Relaxed structures from a DFT study of V on Ir's site at the 1/2⟨110⟩ 60° dislocation in Ir (Fm-3m)

They can include metastable forms and reference structures, such as a clean host or a free molecule. Learned potentials proposed many of the starting structures, and made any amorphous part.

The defect in the dipole's cell (Ir629V), relaxed in PBEsol with the first 426 atoms held:
630
Lattice="41.2196 0 -0.6772 1.2199 26.5685 0.7014 0 0 8.1259" pbc="T T T"
Ir 24.336 1.26 -0.314
Ir 26.027 3.374 -0.24
Ir 32.51 5.323 -0.163
Ir 27.737 5.492 -0.171
Ir 22.82 5.698 -0.175
Ir 40.429 3.069 -0.131
Ir 37.247 5.254 -0.142
Ir 34.148 7.5 -0.118
Ir 38.822 7.468 -0.115
Ir 29.502 7.641 -0.119
Ir 24.94 7.872 -0.109
Ir 20.484 8.04 -0.073
Ir 35.735 9.694 -0.085
Ir 40.367 9.702 -0.11
Ir 31.114 9.81 -0.072
Ir 26.536 10.019 -0.053
Ir 16.011 7.983 0.024
Ir 21.998 10.23 -0.01
Ir 28.119 12.183 -0.007
Ir 23.564 12.403 0.025
Ir 17.475 10.246 0.074
Ir 19.005 12.484 0.07
Ir 25.146 14.57 0.064
Ir 15.953 14.682 0.139
Ir 20.551 14.695 0.09
Ir 22.118 16.889 0.12
Ir 12.946 10.178 0.213
Ir 14.444 12.432 0.158
Ir 11.351 14.57 0.23
Ir 23.715 19.074 0.159
Ir 11.497 7.925 0.259
Ir 9.859 12.287 0.304
Ir 23.893 25.694 0.313
Ir 8.376 9.992 0.387
Ir 5.27 12.09 0.448
Ir 6.76 14.384 0.36
Ir 2.274 7.549 0.544
Ir 6.922 7.704 0.468
Ir 3.773 9.811 0.503
Ir 2.463 0.949 0.604
Ir 3.997 3.19 0.607
Ir 0.762 5.301 0.563
Ir 5.506 5.436 0.586
Ir 0.671 11.952 0.553
Ir 7.292 1.122 0.678
Ir 8.803 3.365 0.669
Ir 10.305 5.602 0.677
Ir 12.145 1.304 0.775
Ir 17.028 1.386 0.948
Ir 13.699 3.519 0.879
Ir 21.9 1.357 1.022
Ir 18.641 3.585 1.041
Ir 23.597 3.489 1.104
Ir 15.245 5.711 1.092
Ir 34.88 5.274 1.2
Ir 39.614 5.263 1.228
Ir 30.131 5.398 1.186
Ir 25.317 5.599 1.183
Ir 20.22 5.746 1.175
Ir 36.484 7.469 1.239
Ir 41.159 7.496 1.235
Ir 31.819 7.558 1.235
Ir 27.206 7.746 1.238
Ir 18.258 8.008 1.315
Ir 22.705 7.995 1.259
Ir 33.421 9.737 1.276
Ir 38.051 9.682 1.26
Ir 28.818 9.905 1.289
Ir 24.265 10.141 1.319
Ir 19.733 10.259 1.379
Ir 25.842 12.299 1.363
Ir 21.284 12.469 1.398
Ir 22.851 14.649 1.43
Ir 5.482 23.209 1.39
Ir 6.988 25.452 1.382
Ir 13.752 7.978 1.495
Ir 15.216 10.219 1.49
Ir 16.726 12.467 1.462
Ir 13.652 14.636 1.533
Ir 18.251 14.704 1.465
Ir 24.428 16.827 1.468
Ir 15.171 16.891 1.512
Ir 19.802 16.921 1.481
Ir 12.038 19.034 1.535
Ir 16.707 19.131 1.51
Ir 21.382 19.122 1.511
Ir 8.789 21.141 1.481
Ir 13.537 21.285 1.504
Ir 18.272 21.353 1.531
Ir 10.291 23.387 1.456
Ir 15.081 23.522 1.514
Ir 11.82 25.629 1.454
Ir 12.154 12.372 1.579
Ir 9.054 14.484 1.645
Ir 10.546 16.768 1.584
Ir 7.398 18.868 1.626
Ir 23.007 21.306 1.554
Ir 24.653 23.467 1.613
Ir 19.867 23.557 1.579
Ir 16.652 25.742 1.564
Ir 21.483 25.749 1.647
Ir 9.222 7.81 1.74
Ir 10.664 10.097 1.656
Ir 7.565 12.187 1.735
Ir 5.95 16.577 1.71
Ir 6.079 9.893 1.807
Ir 4.466 14.286 1.794
Ir 1.602 3.119 1.934
Ir 3.131 5.362 1.928
Ir 4.603 7.618 1.871
Ir 1.461 9.747 1.895
Ir 2.972 12.011 1.86
Ir 4.875 1.031 1.997
Ir 6.399 3.274 1.99
Ir 7.892 5.521 1.958
Ir 9.719 1.218 2.072
Ir 11.224 3.461 2.081
Ir 14.583 1.353 2.225
Ir 19.468 1.397 2.347
Ir 16.165 3.555 2.34
Ir 12.782 5.647 2.277
Ir 24.336 1.26 2.395
Ir 21.138 3.581 2.435
Ir 26.027 3.374 2.469
Ir 32.51 5.323 2.546
Ir 27.737 5.492 2.538
Ir 17.706 5.741 2.507
Ir 22.82 5.698 2.534
Ir 40.429 3.069 2.577
Ir 37.247 5.254 2.567
Ir 34.148 7.5 2.59
Ir 38.822 7.468 2.594
Ir 29.502 7.641 2.589
Ir 24.94 7.872 2.6
Ir 20.484 8.04 2.636
Ir 35.735 9.694 2.624
Ir 40.367 9.702 2.598
Ir 31.114 9.81 2.636
Ir 16.011 7.983 2.732
Ir 26.536 10.019 2.656
Ir 21.998 10.23 2.698
Ir 28.119 12.183 2.702
Ir 23.564 12.403 2.733
Ir 4.559 25.355 2.693
Ir 17.475 10.246 2.783
Ir 19.005 12.484 2.778
Ir 25.146 14.57 2.772
Ir 15.953 14.682 2.848
Ir 20.551 14.695 2.799
Ir 17.486 16.921 2.847
Ir 22.118 16.889 2.828
Ir 6.395 21.055 2.807
Ir 11.166 21.22 2.848
Ir 7.888 23.301 2.78
Ir 12.688 23.464 2.837
Ir 9.407 25.544 2.772
Ir 12.946 10.178 2.922
Ir 14.444 12.432 2.867
Ir 11.351 14.57 2.938
Ir 12.857 16.839 2.896
Ir 9.711 18.96 2.923
Ir 14.371 19.093 2.871
Ir 19.045 19.142 2.863
Ir 23.715 19.074 2.867
Ir 15.905 21.333 2.87
Ir 20.639 21.343 2.898
Ir 17.475 23.554 2.904
Ir 14.233 25.7 2.857
Ir 11.497 7.925 2.968
Ir 9.859 12.287 3.013
Ir 8.244 16.68 2.993
Ir 22.258 23.529 2.953
Ir 23.893 25.694 3.022
Ir 19.07 25.762 2.969
Ir 8.376 9.992 3.096
Ir 6.76 14.384 3.069
Ir 5.106 18.754 3.079
Ir 6.922 7.704 3.177
Ir 3.773 9.811 3.212
Ir 5.27 12.09 3.156
Ir 2.463 0.949 3.312
Ir 3.997 3.19 3.316
Ir 0.762 5.301 3.272
Ir 5.506 5.436 3.295
Ir 2.274 7.549 3.253
Ir 0.671 11.952 3.262
Ir 7.292 1.122 3.386
Ir 8.803 3.365 3.377
Ir 10.305 5.602 3.386
Ir 12.145 1.304 3.484
Ir 13.699 3.519 3.587
Ir 17.028 1.386 3.657
Ir 21.9 1.357 3.731
Ir 18.641 3.585 3.749
Ir 23.597 3.489 3.813
Ir 15.245 5.711 3.801
Ir 34.88 5.274 3.908
Ir 39.614 5.263 3.937
Ir 30.131 5.398 3.894
Ir 25.317 5.599 3.892
Ir 20.22 5.746 3.883
Ir 36.484 7.469 3.947
Ir 41.159 7.496 3.944
Ir 31.819 7.558 3.943
Ir 27.206 7.746 3.947
Ir 18.258 8.008 4.023
Ir 22.705 7.995 3.968
Ir 33.421 9.737 3.985
Ir 38.051 9.682 3.968
Ir 28.818 9.905 3.998
Ir 24.265 10.141 4.028
Ir 19.733 10.259 4.088
Ir 25.842 12.299 4.071
Ir 21.284 12.469 4.106
Ir 22.851 14.649 4.139
Ir 5.482 23.209 4.098
Ir 6.988 25.452 4.091
Ir 13.752 7.978 4.203
Ir 15.216 10.219 4.199
Ir 16.726 12.467 4.17
Ir 13.652 14.636 4.241
Ir 18.251 14.704 4.174
Ir 24.428 16.827 4.177
Ir 15.171 16.891 4.221
Ir 19.802 16.921 4.19
Ir 12.038 19.034 4.244
Ir 16.707 19.132 4.218
Ir 21.382 19.122 4.219
Ir 8.789 21.141 4.19
Ir 13.537 21.285 4.213
Ir 18.272 21.353 4.239
Ir 10.291 23.387 4.164
Ir 15.081 23.522 4.222
Ir 11.82 25.629 4.163
Ir 12.154 12.372 4.288
Ir 10.546 16.768 4.292
Ir 7.398 18.868 4.335
Ir 23.007 21.306 4.263
Ir 24.653 23.467 4.322
Ir 19.867 23.557 4.287
Ir 16.652 25.742 4.273
Ir 9.222 7.81 4.449
Ir 10.664 10.097 4.365
Ir 7.565 12.187 4.444
Ir 9.054 14.484 4.353
Ir 5.95 16.577 4.419
Ir 21.483 25.749 4.355
Ir 6.079 9.893 4.516
Ir 4.466 14.286 4.503
Ir 1.602 3.119 4.642
Ir 3.131 5.362 4.637
Ir 4.603 7.618 4.579
Ir 1.461 9.747 4.604
Ir 2.972 12.011 4.569
Ir 4.875 1.031 4.705
Ir 6.399 3.274 4.699
Ir 7.892 5.521 4.667
Ir 9.719 1.218 4.78
Ir 11.224 3.461 4.79
Ir 14.583 1.353 4.933
Ir 16.165 3.555 5.048
Ir 12.782 5.647 4.985
Ir 24.336 1.26 5.103
Ir 19.468 1.397 5.056
Ir 21.138 3.581 5.144
Ir 26.027 3.374 5.178
Ir 27.737 5.492 5.246
Ir 17.706 5.741 5.216
Ir 22.82 5.698 5.243
Ir 40.429 3.069 5.286
Ir 32.51 5.323 5.254
Ir 37.247 5.254 5.275
Ir 34.148 7.5 5.299
Ir 38.822 7.468 5.302
Ir 29.502 7.641 5.298
Ir 24.94 7.872 5.308
Ir 20.484 8.04 5.344
Ir 35.735 9.694 5.333
Ir 40.367 9.702 5.307
Ir 31.114 9.81 5.345
Ir 16.011 7.983 5.441
Ir 26.536 10.019 5.365
Ir 21.998 10.23 5.407
Ir 28.119 12.183 5.411
Ir 23.564 12.403 5.442
Ir 4.559 25.355 5.402
Ir 17.475 10.246 5.492
Ir 19.005 12.484 5.487
Ir 25.146 14.57 5.481
Ir 20.551 14.695 5.508
Ir 22.118 16.889 5.537
Ir 6.395 21.055 5.516
Ir 7.888 23.301 5.489
Ir 12.688 23.464 5.546
Ir 9.407 25.544 5.481
Ir 12.946 10.178 5.63
Ir 14.444 12.432 5.576
Ir 11.351 14.57 5.647
Ir 15.953 14.682 5.556
Ir 12.857 16.839 5.605
Ir 17.486 16.921 5.556
Ir 9.711 18.96 5.631
Ir 14.371 19.093 5.58
Ir 19.045 19.142 5.572
Ir 23.715 19.074 5.576
Ir 11.166 21.22 5.557
Ir 15.905 21.333 5.579
Ir 20.639 21.343 5.607
Ir 17.475 23.554 5.613
Ir 14.233 25.7 5.565
Ir 11.497 7.925 5.676
Ir 9.859 12.287 5.722
Ir 8.244 16.68 5.702
Ir 22.258 23.529 5.662
Ir 23.893 25.694 5.73
Ir 19.07 25.762 5.678
Ir 8.376 9.992 5.804
Ir 6.76 14.384 5.778
Ir 5.106 18.754 5.788
Ir 6.922 7.704 5.885
Ir 3.773 9.811 5.921
Ir 5.27 12.09 5.865
Ir 2.463 0.949 6.021
Ir 3.997 3.19 6.024
Ir 0.762 5.301 5.981
Ir 5.506 5.436 6.003
Ir 2.274 7.549 5.961
Ir 0.671 11.952 5.971
Ir 7.292 1.122 6.095
Ir 8.803 3.365 6.086
Ir 10.305 5.602 6.094
Ir 12.145 1.304 6.192
Ir 13.699 3.519 6.296
Ir 17.028 1.386 6.366
Ir 21.9 1.357 6.439
Ir 23.597 3.489 6.521
Ir 18.641 3.585 6.458
Ir 15.245 5.711 6.509
Ir 34.88 5.274 6.617
Ir 39.614 5.263 6.645
Ir 30.131 5.398 6.603
Ir 25.317 5.599 6.6
Ir 20.22 5.746 6.592
Ir 36.484 7.469 6.656
Ir 41.159 7.496 6.652
Ir 31.819 7.558 6.652
Ir 27.206 7.746 6.655
Ir 18.258 8.008 6.732
Ir 22.705 7.995 6.677
Ir 33.421 9.737 6.694
Ir 38.051 9.682 6.677
Ir 28.818 9.905 6.707
Ir 24.265 10.141 6.737
Ir 19.733 10.259 6.796
Ir 25.842 12.299 6.78
Ir 21.284 12.469 6.815
Ir 22.851 14.649 6.848
Ir 5.482 23.209 6.807
Ir 6.988 25.452 6.799
Ir 13.752 7.978 6.912
Ir 15.216 10.219 6.908
Ir 16.726 12.467 6.879
Ir 18.251 14.704 6.882
Ir 24.428 16.827 6.886
Ir 15.171 16.891 6.929
Ir 19.802 16.921 6.899
Ir 16.707 19.132 6.927
Ir 21.382 19.122 6.928
Ir 8.789 21.141 6.899
Ir 13.537 21.285 6.922
Ir 18.272 21.353 6.948
Ir 10.291 23.387 6.873
Ir 15.081 23.522 6.931
Ir 11.82 25.629 6.871
Ir 12.154 12.372 6.997
Ir 13.652 14.636 6.95
Ir 10.546 16.768 7.001
Ir 7.398 18.868 7.043
Ir 12.038 19.034 6.952
Ir 23.007 21.306 6.971
Ir 24.653 23.467 7.03
Ir 19.867 23.557 6.996
Ir 16.652 25.742 6.982
Ir 10.664 10.097 7.074
Ir 9.054 14.484 7.062
Ir 5.95 16.577 7.128
Ir 21.483 25.749 7.064
Ir 9.222 7.81 7.158
Ir 6.079 9.893 7.224
Ir 7.565 12.187 7.153
Ir 4.466 14.286 7.211
Ir 3.131 5.362 7.346
Ir 4.603 7.618 7.288
Ir 1.461 9.747 7.313
Ir 2.972 12.011 7.277
Ir 4.875 1.031 7.414
Ir 1.602 3.119 7.351
Ir 6.399 3.274 7.407
Ir 7.892 5.521 7.376
Ir 9.719 1.218 7.489
Ir 11.224 3.461 7.498
Ir 14.583 1.353 7.642
Ir 12.782 5.647 7.694
Ir 19.468 1.397 7.765
Ir 16.165 3.555 7.757
Ir 21.138 3.581 7.852
Ir 17.706 5.741 7.925
Ir 4.559 25.355 8.11
Ir 6.395 21.055 8.225
Ir 7.888 23.301 8.198
Ir 9.407 25.544 8.19
Ir 12.857 16.839 8.313
Ir 17.486 16.921 8.265
Ir 9.711 18.96 8.34
Ir 14.371 19.093 8.289
Ir 19.045 19.142 8.28
Ir 11.166 21.22 8.266
Ir 15.905 21.333 8.287
Ir 20.639 21.343 8.316
Ir 12.688 23.464 8.254
Ir 17.475 23.554 8.321
Ir 14.233 25.7 8.274
Ir 8.244 16.68 8.411
Ir 22.258 23.529 8.371
Ir 19.07 25.762 8.387
Ir 5.106 18.754 8.497
Ir 34.023 0.868 -0.261
Ir 29.195 1.035 -0.291
Ir 38.851 0.855 -0.188
Ir 35.644 3.057 -0.192
Ir 30.856 3.168 -0.223
Ir 37.291 11.904 -0.064
Ir 38.821 14.138 -0.054
Ir 40.333 16.383 -0.076
Ir 41.798 18.628 -0.057
Ir 32.693 11.984 -0.033
Ir 34.264 14.16 0.002
Ir 29.707 14.349 0.036
Ir 35.818 16.367 0.025
Ir 31.284 16.508 0.08
Ir 26.727 16.74 0.107
Ir 37.283 18.635 0.102
Ir 32.857 18.651 0.142
Ir 28.339 18.901 0.158
V 35.285 20.838 0.215
Ir 30.196 21.046 0.211
Ir 25.382 21.24 0.206
Ir 40.239 20.884 0.274
Ir 36.788 22.978 0.329
Ir 31.922 23.144 0.284
Ir 27.058 23.378 0.269
Ir 28.736 25.495 0.338
Ir 3.663 16.477 0.444
Ir 38.494 25.231 0.436
Ir 33.608 25.268 0.369
Ir 2.171 14.211 0.515
Ir 41.781 23.071 0.474
Ir 36.431 0.846 1.123
Ir 31.613 0.938 1.075
Ir 26.768 1.149 1.052
Ir 33.253 3.096 1.144
Ir 28.449 3.263 1.123
Ir 38.035 3.049 1.188
Ir 34.992 11.925 1.308
Ir 39.589 11.916 1.265
Ir 30.4 12.072 1.334
Ir 36.544 14.129 1.33
Ir 41.101 14.162 1.254
Ir 38.073 16.37 1.334
Ir 3.973 20.986 1.34
Ir 2.131 25.279 1.273
Ir 31.984 14.236 1.374
Ir 27.43 14.465 1.405
Ir 33.555 16.402 1.41
Ir 39.537 18.627 1.401
Ir 29.011 16.63 1.451
Ir 35.063 18.601 1.478
Ir 30.613 18.784 1.507
Ir 26.035 19 1.513
Ir 32.675 20.933 1.568
Ir 37.768 20.869 1.587
Ir 27.773 21.152 1.562
Ir 34.365 23.012 1.644
Ir 29.481 23.27 1.629
Ir 39.321 23.035 1.742
Ir 36.032 25.213 1.744
Ir 31.172 25.377 1.704
Ir 26.31 25.604 1.682
Ir 2.837 18.653 1.85
Ir 0.053 0.889 1.907
Ir 1.382 16.411 1.884
Ir 40.913 25.24 1.853
Ir 34.023 0.872 2.447
Ir 29.192 1.037 2.417
Ir 1.494 20.938 2.436
Ir 38.851 0.856 2.522
Ir 35.644 3.058 2.517
Ir 30.858 3.163 2.488
Ir 37.291 11.905 2.645
Ir 40.335 16.383 2.632
Ir 41.801 18.624 2.649
Ir 32.692 11.981 2.676
Ir 38.822 14.139 2.653
Ir 34.263 14.155 2.71
Ir 29.708 14.349 2.745
Ir 35.82 16.342 2.735
Ir 3.052 23.119 2.665
Ir 31.285 16.507 2.789
Ir 26.726 16.739 2.816
Ir 32.852 18.641 2.849
Ir 37.291 18.594 2.803
Ir 28.336 18.9 2.865
Ir 35.277 20.862 2.87
Ir 30.16 21.046 2.925
Ir 25.384 21.241 2.915
Ir 40.278 20.886 2.994
Ir 36.842 23.016 3.044
Ir 31.913 23.145 2.995
Ir 27.059 23.38 2.977
Ir 28.736 25.496 3.046
Ir 38.469 25.214 3.138
Ir 33.595 25.283 3.086
Ir 2.171 14.211 3.224
Ir 3.663 16.477 3.153
Ir 41.798 23.078 3.185
Ir 36.432 0.845 3.831
Ir 31.614 0.932 3.786
Ir 26.768 1.148 3.761
Ir 28.448 3.263 3.831
Ir 38.035 3.049 3.897
Ir 33.253 3.096 3.853
Ir 34.991 11.924 4.017
Ir 39.589 11.918 3.974
Ir 30.4 12.072 4.042
Ir 36.544 14.13 4.041
Ir 41.102 14.163 3.962
Ir 38.079 16.366 4.044
Ir 3.969 20.985 4.049
Ir 2.137 25.283 3.981
Ir 31.984 14.236 4.083
Ir 27.43 14.465 4.114
Ir 33.555 16.401 4.12
Ir 39.54 18.627 4.109
Ir 29.011 16.63 4.16
Ir 35.071 18.588 4.19
Ir 30.612 18.786 4.217
Ir 26.033 18.999 4.222
Ir 32.645 20.928 4.277
Ir 37.795 20.862 4.293
Ir 27.769 21.152 4.273
Ir 29.473 23.273 4.339
Ir 34.351 23.03 4.367
Ir 31.164 25.377 4.413
Ir 26.311 25.604 4.391
Ir 39.327 23.042 4.453
Ir 36.028 25.214 4.452
Ir 0.051 0.889 4.615
Ir 1.383 16.41 4.593
Ir 2.838 18.652 4.559
Ir 40.916 25.243 4.559
Ir 29.192 1.037 5.127
Ir 1.494 20.937 5.148
Ir 34.023 0.87 5.159
Ir 38.852 0.857 5.229
Ir 35.644 3.057 5.226
Ir 30.857 3.165 5.193
Ir 40.336 16.382 5.342
Ir 37.291 11.906 5.352
Ir 32.692 11.982 5.385
Ir 38.822 14.138 5.363
Ir 34.263 14.155 5.42
Ir 35.821 16.347 5.435
Ir 41.802 18.621 5.359
Ir 3.048 23.121 5.374
Ir 29.708 14.349 5.453
Ir 31.285 16.507 5.498
Ir 26.726 16.739 5.525
Ir 37.291 18.598 5.515
Ir 32.852 18.641 5.56
Ir 28.336 18.901 5.575
Ir 30.161 21.045 5.623
Ir 25.385 21.24 5.623
Ir 35.278 20.878 5.692
Ir 40.275 20.884 5.687
Ir 31.91 23.143 5.702
Ir 27.058 23.38 5.687
Ir 36.845 23.026 5.755
Ir 33.593 25.281 5.781
Ir 28.736 25.495 5.757
Ir 2.17 14.211 5.933
Ir 3.663 16.477 5.862
Ir 41.791 23.078 5.894
Ir 38.471 25.217 5.85
Ir 36.432 0.845 6.539
Ir 31.613 0.937 6.496
Ir 26.768 1.149 6.47
Ir 28.449 3.263 6.54
Ir 38.035 3.049 6.606
Ir 33.253 3.096 6.562
Ir 34.992 11.925 6.726
Ir 39.589 11.916 6.683
Ir 41.101 14.163 6.671
Ir 2.136 25.282 6.691
Ir 30.4 12.071 6.751
Ir 36.544 14.129 6.752
Ir 31.983 14.236 6.793
Ir 27.43 14.466 6.823
Ir 33.554 16.4 6.831
Ir 38.075 16.369 6.754
Ir 39.535 18.636 6.822
Ir 3.968 20.986 6.756
Ir 29.011 16.63 6.868
Ir 35.065 18.585 6.894
Ir 30.614 18.786 6.925
Ir 26.035 19 6.931
Ir 32.676 20.936 6.986
Ir 37.762 20.877 7.003
Ir 27.771 21.152 6.984
Ir 29.479 23.269 7.049
Ir 34.382 23.005 7.1
Ir 31.171 25.376 7.122
Ir 26.311 25.604 7.1
Ir 39.317 23.041 7.163
Ir 36.035 25.214 7.165
Ir 0.053 0.889 7.323
Ir 1.382 16.411 7.303
Ir 2.836 18.653 7.268
Ir 40.915 25.241 7.268
Ir 1.487 20.938 7.854
Ir 3.047 23.118 8.083
